Relaxed surfaces of Ta2Co3Ga (P63/mmc)

Miller indices refer to the conventional cell with roughly a = 4.8 Å, c = 7.7 Å. A slab's termination, or an adsorbate's site, needn't be the most stable one. Unless it was free, the lattice is the bulk crystal's, which may come from another functional.

A (11-22) slab (48 Co, 16 Ga and 32 Ta atoms), relaxed in RPBE:
96
Lattice="9.1536 0 0 0 17.0655 0 0 0 23.2041" pbc="T T F"
Co 0.28 14.26 7.748
Co 4.856 15.605 7.748
Ga 6.688 0.163 8.044
Ga 2.112 12.636 8.044
Ga 1.925 4.316 8.284
Ga 6.502 8.483 8.284
Ta 1.674 1.415 8.424
Ta 6.251 11.385 8.424
Co 4.414 13.454 8.397
Co 8.991 16.41 8.397
Co 4.33 0.716 8.513
Ta 6.09 2.902 8.502
Ta 1.513 9.897 8.502
Co 8.907 12.084 8.513
Co 8.632 4.075 8.579
Co 4.307 5.33 8.643
Co 8.884 7.469 8.643
Co 4.055 8.724 8.579
Ta 6.948 14.322 8.672
Ta 2.372 15.543 8.672
Ta 6.829 5.734 9.023
Ta 2.252 7.065 9.023
Co 8.147 1.631 9.397
Co 3.554 2.885 9.415
Co 8.131 9.914 9.415
Co 3.57 11.168 9.397
Ta 0.28 14.16 10.188
Ta 4.857 15.705 10.188
Co 2.918 0.774 10.432
Co 7.495 12.026 10.432
Co 2.81 13.414 10.39
Co 7.387 16.45 10.39
Ga 0.588 0.031 10.52
Ta 0.169 5.671 10.491
Ta 4.746 7.128 10.491
Ga 5.165 12.768 10.52
Co 7.425 3.576 10.596
Co 2.71 4.98 10.609
Co 7.286 7.819 10.609
Co 2.848 9.223 10.596
Ga 5.089 4.293 10.7
Ga 0.512 8.506 10.7
Ta 5.627 1.452 10.828
Ta 0.962 2.842 10.793
Ta 5.538 9.957 10.793
Ta 1.051 11.347 10.828
Co 6.853 14.306 11.417
Co 2.276 15.558 11.417
Co 6.751 5.774 11.787
Co 2.174 7.025 11.787
Ta 8.066 1.424 12.411
Ta 3.4 2.814 12.376
Ta 7.977 9.985 12.376
Ta 3.489 11.375 12.411
Ga 8.515 12.826 12.504
Ga 3.938 17.039 12.504
Co 1.603 0.69 12.609
Co 6.18 12.109 12.609
Co 1.741 13.513 12.596
Co 6.318 16.352 12.596
Ga 8.439 4.236 12.684
Ga 3.862 8.563 12.684
Ta 4.281 14.204 12.713
Ta 8.858 15.661 12.713
Co 6.109 3.493 12.772
Co 1.64 4.882 12.814
Co 6.217 7.918 12.814
Co 1.533 9.306 12.772
Ta 4.171 5.627 13.016
Ta 8.748 7.172 13.016
Co 5.474 1.381 13.789
Co 0.88 2.636 13.807
Co 5.457 10.164 13.807
Co 0.897 11.418 13.789
Ta 6.775 14.267 14.181
Ta 2.198 15.598 14.181
Ta 6.656 5.789 14.532
Ta 2.079 7.01 14.532
Co 0.395 0.191 14.625
Co 4.972 12.608 14.625
Co 0.144 13.863 14.561
Co 4.72 16.001 14.561
Ta 2.938 1.364 14.702
Co 4.697 3.551 14.691
Co 0.121 9.248 14.691
Ta 7.515 11.435 14.702
Ta 7.353 2.852 14.78
Co 0.037 4.921 14.807
Co 4.613 7.878 14.807
Ta 2.776 9.947 14.78
Ga 2.526 12.849 14.92
Ga 7.103 17.016 14.92
Ga 2.339 4.103 15.16
Ga 6.916 8.696 15.16
Co 4.171 5.727 15.456
Co 8.748 7.072 15.456

A (11-22) slab with N added as an adsorbate (48 Co, 16 Ga, 1 N and 32 Ta atoms), relaxed in RPBE with the first 50 atoms held:
97
Lattice="9.1536 0 0 0 17.0655 0 0 0 23.2041" pbc="T T F"
Co 0.28 14.26 6.498
Co 4.856 15.605 6.498
Ga 6.688 0.163 6.794
Ga 2.112 12.636 6.794
Ga 1.925 4.316 7.034
Ga 6.502 8.483 7.034
Co 4.414 13.454 7.147
Co 8.991 16.41 7.147
Ta 1.674 1.415 7.174
Ta 6.251 11.385 7.174
Co 4.33 0.716 7.263
Ta 6.09 2.902 7.252
Co 8.632 4.075 7.329
Co 4.055 8.724 7.329
Ta 1.513 9.897 7.252
Co 8.907 12.084 7.263
Co 4.307 5.33 7.393
Co 8.884 7.469 7.393
Ta 6.948 14.322 7.422
Ta 2.372 15.543 7.422
Ta 6.829 5.734 7.773
Ta 2.252 7.065 7.773
Co 8.147 1.631 8.147
Co 3.57 11.168 8.147
Co 3.554 2.885 8.165
Co 8.131 9.914 8.165
Ta 0.28 14.16 8.938
Ta 4.857 15.705 8.938
Co 2.81 13.414 9.14
Co 7.387 16.45 9.14
Co 2.918 0.774 9.182
Ta 0.169 5.671 9.241
Ta 4.746 7.128 9.241
Co 7.495 12.026 9.182
Ga 0.588 0.031 9.27
Co 7.425 3.576 9.346
Co 2.848 9.223 9.346
Ga 5.165 12.768 9.27
Co 2.71 4.98 9.359
Co 7.286 7.819 9.359
Ta 0.962 2.842 9.543
Ga 5.089 4.293 9.45
Ga 0.512 8.506 9.45
Ta 5.538 9.957 9.543
Ta 5.627 1.452 9.578
Ta 1.051 11.347 9.578
Co 6.853 14.306 10.167
Co 2.276 15.558 10.167
Co 6.751 5.774 10.537
Co 2.174 7.025 10.537
Ta 8.07 1.438 11.147
Ta 3.399 2.823 11.123
Ta 7.976 9.992 11.097
Ta 3.5 11.368 11.148
Ga 3.926 17.049 11.246
Ga 8.518 12.849 11.259
Co 1.737 13.508 11.344
Co 6.296 16.36 11.334
Co 1.599 0.704 11.351
Ga 8.438 4.245 11.434
Ga 3.865 8.56 11.436
Co 6.214 12.121 11.391
Co 6.112 3.498 11.522
Co 1.524 9.274 11.52
Ta 4.262 14.213 11.462
Ta 8.794 15.663 11.498
Co 1.639 4.887 11.56
Co 6.232 7.937 11.553
Ta 4.175 5.632 11.769
Ta 8.749 7.18 11.77
Co 5.445 1.399 12.533
Co 0.913 11.382 12.473
Co 0.881 2.651 12.55
Co 5.446 10.163 12.558
Ta 2.155 15.622 12.902
Ta 6.691 14.245 13.067
Ta 6.656 5.793 13.286
Ta 2.085 7.015 13.283
Co 4.783 12.511 13.268
Co 4.685 16.037 13.307
Co 0.371 0.259 13.362
Ta 2.938 1.38 13.45
Co 0.251 13.853 13.361
Ta 7.358 2.85 13.529
Co 4.716 3.577 13.452
Co 0.148 9.234 13.465
Ta 2.778 9.96 13.521
Ta 7.633 11.44 13.546
Co 0.033 4.919 13.561
Co 4.635 7.876 13.551
Ga 7.081 17.042 13.64
Ga 2.465 12.836 13.695
Ga 2.346 4.114 13.899
Ga 6.929 8.697 13.899
Co 4.162 5.743 14.217
Co 8.752 7.063 14.213
N 7.858 13.256 14.296

A (11-22) slab with N added as an adsorbate (48 Co, 16 Ga, 1 N and 32 Ta atoms), relaxed in RPBE with the first 50 atoms held:
97
Lattice="9.1536 0 0 0 17.0655 0 0 0 23.2041" pbc="T T F"
Co 0.28 14.26 6.498
Co 4.856 15.605 6.498
Ga 6.688 0.163 6.794
Ga 2.112 12.636 6.794
Ga 1.925 4.316 7.034
Ga 6.502 8.483 7.034
Co 4.414 13.454 7.147
Co 8.991 16.41 7.147
Ta 1.674 1.415 7.174
Ta 6.251 11.385 7.174
Co 4.33 0.716 7.263
Ta 6.09 2.902 7.252
Co 8.632 4.075 7.329
Co 4.055 8.724 7.329
Ta 1.513 9.897 7.252
Co 8.907 12.084 7.263
Co 4.307 5.33 7.393
Co 8.884 7.469 7.393
Ta 6.948 14.322 7.422
Ta 2.372 15.543 7.422
Ta 6.829 5.734 7.773
Ta 2.252 7.065 7.773
Co 8.147 1.631 8.147
Co 3.57 11.168 8.147
Co 3.554 2.885 8.165
Co 8.131 9.914 8.165
Ta 0.28 14.16 8.938
Ta 4.857 15.705 8.938
Co 2.81 13.414 9.14
Co 7.387 16.45 9.14
Co 2.918 0.774 9.182
Ta 0.169 5.671 9.241
Ta 4.746 7.128 9.241
Co 7.495 12.026 9.182
Ga 0.588 0.031 9.27
Co 7.425 3.576 9.346
Co 2.848 9.223 9.346
Ga 5.165 12.768 9.27
Co 2.71 4.98 9.359
Co 7.286 7.819 9.359
Ta 0.962 2.842 9.543
Ga 5.089 4.293 9.45
Ga 0.512 8.506 9.45
Ta 5.538 9.957 9.543
Ta 5.627 1.452 9.578
Ta 1.051 11.347 9.578
Co 6.853 14.306 10.167
Co 2.276 15.558 10.167
Co 6.751 5.774 10.537
Co 2.174 7.025 10.537
Ta 3.399 2.81 11.124
Ta 7.96 9.971 11.114
Ta 8.065 1.428 11.159
Ta 3.478 11.35 11.195
Ga 8.507 12.836 11.248
Co 1.752 13.522 11.349
Co 6.322 16.352 11.342
Ga 3.94 17.033 11.254
Co 1.607 0.693 11.362
Ga 8.449 4.238 11.436
Co 6.175 12.1 11.359
Co 6.12 3.484 11.518
Co 6.206 7.924 11.537
Ga 3.82 8.55 11.468
Co 1.509 9.373 11.496
Ta 4.275 14.194 11.455
Ta 8.867 15.668 11.463
Co 1.651 4.873 11.554
Ta 4.213 5.599 11.76
Ta 8.786 7.138 11.8
Co 5.496 1.365 12.528
Co 5.42 10.147 12.543
Co 0.918 11.477 12.5
Co 0.871 2.637 12.567
Ta 6.775 14.287 12.924
Ta 2.206 15.591 12.937
Ta 6.714 5.785 13.288
Co 0.141 13.876 13.304
Co 4.726 15.999 13.312
Co 0.401 0.186 13.374
Co 4.694 3.496 13.419
Ta 2.175 6.905 13.392
Co 0.019 9.454 13.431
Ta 7.478 11.447 13.438
Co 4.973 12.649 13.375
Ta 2.952 1.361 13.455
Ta 7.367 2.85 13.527
Co 4.685 7.79 13.516
Co 0.029 4.988 13.551
Ta 2.642 9.818 13.663
Ga 2.538 12.836 13.676
Ga 7.112 17.013 13.679
Ga 2.34 4.078 13.91
Ga 6.935 8.639 13.856
Co 4.257 5.634 14.22
Co 8.943 7.226 14.27
N 1.345 8.478 14.435
